Relaxed structures from a DFT study of a free-standing (001) film of 6 cation layers cut from tetragonal (P42/nmc) HfO2; indexed on a 3.6 × 3.6 × 5.2 Å cell, at +1.5% biaxial strain, bare

They can include metastable forms, forms that only their symmetry keeps from distorting, and reference structures, such as a clean host or a free molecule. Many lattices were held, and may come from another functional. Learned potentials proposed many of the starting structures, and made any amorphous part.

A bulk crystal (HfO2), relaxed in r2SCAN+rVV10 with the lattice of the film's plane held:
{"group": "P4_2/nmc", "origin": 2, "cell": {"a": 3.619, "c": 5.126}, "sites": [["Hf", "2a", 0.25, 0.75, 0.25], ["O", "4d", 0.25, 0.25, 0.051]]}

A film (12 Hf and 24 O atoms), relaxed in r2SCAN+rVV10:
36
Lattice="5.1177 0 0 0 5.1177 0 0 0 29" pbc="T T F"
O 0.667 1.91 7.023
O 3.225 4.468 7.022
Hf 1.91 0.666 7.906
Hf 4.468 3.225 7.905
O 3.382 1.753 8.767
O 0.823 4.312 8.767
O 1.07 1.507 9.723
O 3.628 4.067 9.723
Hf 2.582 2.553 10.636
Hf 0.023 5.112 10.636
O 3.847 1.294 11.579
O 1.287 3.851 11.578
O 1.318 1.264 12.236
O 3.877 3.824 12.235
Hf 2.583 0 13.201
Hf 0.024 2.559 13.199
O 4.041 1.102 14.164
O 1.483 3.658 14.16
O 1.483 1.097 14.838
O 4.04 3.659 14.837
Hf 2.588 2.556 15.798
Hf 0.028 5.116 15.8
O 3.859 1.244 16.765
O 1.301 3.802 16.763
O 1.264 1.265 17.422
O 3.825 3.826 17.42
Hf 0.005 2.531 18.363
Hf 2.565 5.09 18.363
O 3.609 1.487 19.277
O 1.051 4.045 19.276
O 0.804 1.733 20.233
O 3.363 4.292 20.233
Hf 4.449 0.647 21.095
Hf 1.891 3.205 21.094
O 3.206 1.89 21.978
O 0.648 4.449 21.977

A film (12 Hf and 24 O atoms), relaxed in r2SCAN+rVV10:
36
Lattice="5.1177 0 0 0 5.1177 0 0 0 29.2" pbc="T T F"
O 4.927 1.472 6.987
O 2.151 4.082 7.281
Hf 3.685 0.211 7.889
Hf 0.957 2.72 8.126
O 2.44 1.489 8.667
O 4.495 3.817 9.035
O 4.835 1.208 9.564
O 1.726 3.526 10.01
Hf 3.357 2.348 10.458
Hf 0.512 4.899 10.84
O 2.12 0.979 11.268
O 4.048 3.829 11.778
O 4.485 1.313 12.142
O 1.293 4.152 12.681
Hf 2.938 0.216 13.079
Hf 0.06 2.769 13.49
O 1.702 1.596 13.883
O 3.613 3.859 14.439
O 4.063 1.256 14.761
O 0.856 3.52 15.317
Hf 2.498 2.346 15.71
Hf 4.738 4.899 16.121
O 1.265 0.964 16.519
O 3.191 3.802 17.058
O 3.628 1.286 17.422
O 0.438 4.137 17.932
Hf 2.046 0.217 18.36
Hf 4.318 2.767 18.742
O 0.832 1.589 19.19
O 2.841 3.908 19.636
O 3.18 1.299 20.165
O 0.118 3.626 20.533
Hf 1.601 2.396 21.074
Hf 3.991 4.905 21.311
O 0.407 1.033 21.919
O 2.749 3.644 22.213

A film (12 Hf and 24 O atoms), relaxed in r2SCAN+rVV10 with its symmetry held:
36
Lattice="5.1177 0 0 0 5.1177 0 0 0 28.8" pbc="T T F"
O 1.279 1.279 7.008
O 3.838 3.838 7.008
Hf 2.559 0 7.925
Hf 0 2.559 7.925
O 3.838 1.279 8.83
O 1.279 3.838 8.83
O 1.279 1.279 9.58
O 3.838 3.838 9.58
Hf 0 0 10.527
Hf 2.559 2.559 10.527
O 3.838 1.279 11.499
O 1.279 3.838 11.499
O 1.279 1.279 12.131
O 3.838 3.838 12.131
Hf 2.559 0 13.112
Hf 0 2.559 13.112
O 3.838 1.279 14.1
O 1.279 3.838 14.1
O 1.279 1.279 14.7
O 3.838 3.838 14.7
Hf 0 0 15.688
Hf 2.559 2.559 15.688
O 3.838 1.279 16.669
O 1.279 3.838 16.669
O 1.279 1.279 17.301
O 3.838 3.838 17.301
Hf 2.559 0 18.273
Hf 0 2.559 18.273
O 3.838 1.279 19.22
O 1.279 3.838 19.22
O 1.279 1.279 19.97
O 3.838 3.838 19.97
Hf 0 0 20.875
Hf 2.559 2.559 20.875
O 3.838 1.279 21.792
O 1.279 3.838 21.792

A film (12 Hf and 24 O atoms), relaxed in r2SCAN+rVV10:
36
Lattice="5.1177 0 0 0 5.1177 0 0 0 29.2" pbc="T T F"
O 4.138 3.205 7.012
O 1.621 0.829 7.245
Hf 2.885 4.454 7.908
Hf 0.29 2.036 8.113
O 4.137 0.604 8.714
O 1.386 3.597 9.023
O 3.9 3.317 9.6
O 1.157 1.223 9.948
Hf 5.034 4.786 10.485
Hf 2.457 2.481 10.828
O 3.74 0.946 11.364
O 1.381 4.025 11.753
O 3.962 3.657 12.194
O 1.606 1.617 12.587
Hf 2.897 0.093 13.126
Hf 0.3 2.878 13.476
O 4.128 1.383 14.077
O 1.448 4.37 14.396
O 3.993 4.099 14.819
O 1.236 1.882 15.163
Hf 5.076 0.509 15.907
Hf 2.504 3.228 15.937
O 3.757 1.839 16.688
O 1.01 4.124 17.01
O 3.551 4.313 17.507
O 0.904 1.409 17.741
Hf 4.699 2.832 18.41
Hf 2.101 0.104 18.694
O 3.417 1.566 19.308
O 1.014 3.733 19.59
O 3.626 3.944 20.231
O 1.194 1.04 20.447
Hf 2.509 2.421 21.114
Hf 5.094 4.86 21.298
O 3.813 1.198 21.999
O 1.229 3.607 22.188
